Relaxed structures from a DFT study of the gas-phase ligand exchange ZrF4 + AlH3 → ZrHF3 + AlH2F

They can include metastable forms and fragments. Learned potentials proposed many of the starting structures.

A free molecule (3 F, 1 H and 1 Zr atoms, singlet), relaxed in ωB97X-D3(BJ):
5
pbc="F F F"
Zr 0.019 0.007 -0.027
F -0.631 1.645 -0.726
F 1.819 0.157 0.549
F -0.208 -1.416 -1.258
H -0.998 -0.393 1.462

The products' complex (1 Al, 4 F, 3 H and 1 Zr atoms, singlet), relaxed in ωB97X-D3(BJ):
9
pbc="F F F"
Zr 0.412 0.694 -1.063
F 1.89 -0.042 -1.973
F -0.025 0.776 1.01
F -0.174 -1.235 -0.292
F 0.822 2.539 -1.011
Al -0.5 -0.933 1.458
H 0.659 -1.557 2.32
H -2.048 -0.972 1.732
H -1.036 0.73 -2.182

An intermediate (1 Al, 4 F, 3 H and 1 Zr atoms, singlet), relaxed in ωB97X-D3(BJ):
9
pbc="F F F"
Zr 0.452 -0.228 -1.198
F -0.236 -1.818 -1.975
F 2.316 -0.542 -1.191
F 0.553 1.149 0.432
F -0.102 1.102 -2.422
Al -0.578 0.332 1.586
H -1.926 1.143 1.674
H 0.243 -0.31 2.767
H -0.723 -0.828 0.329
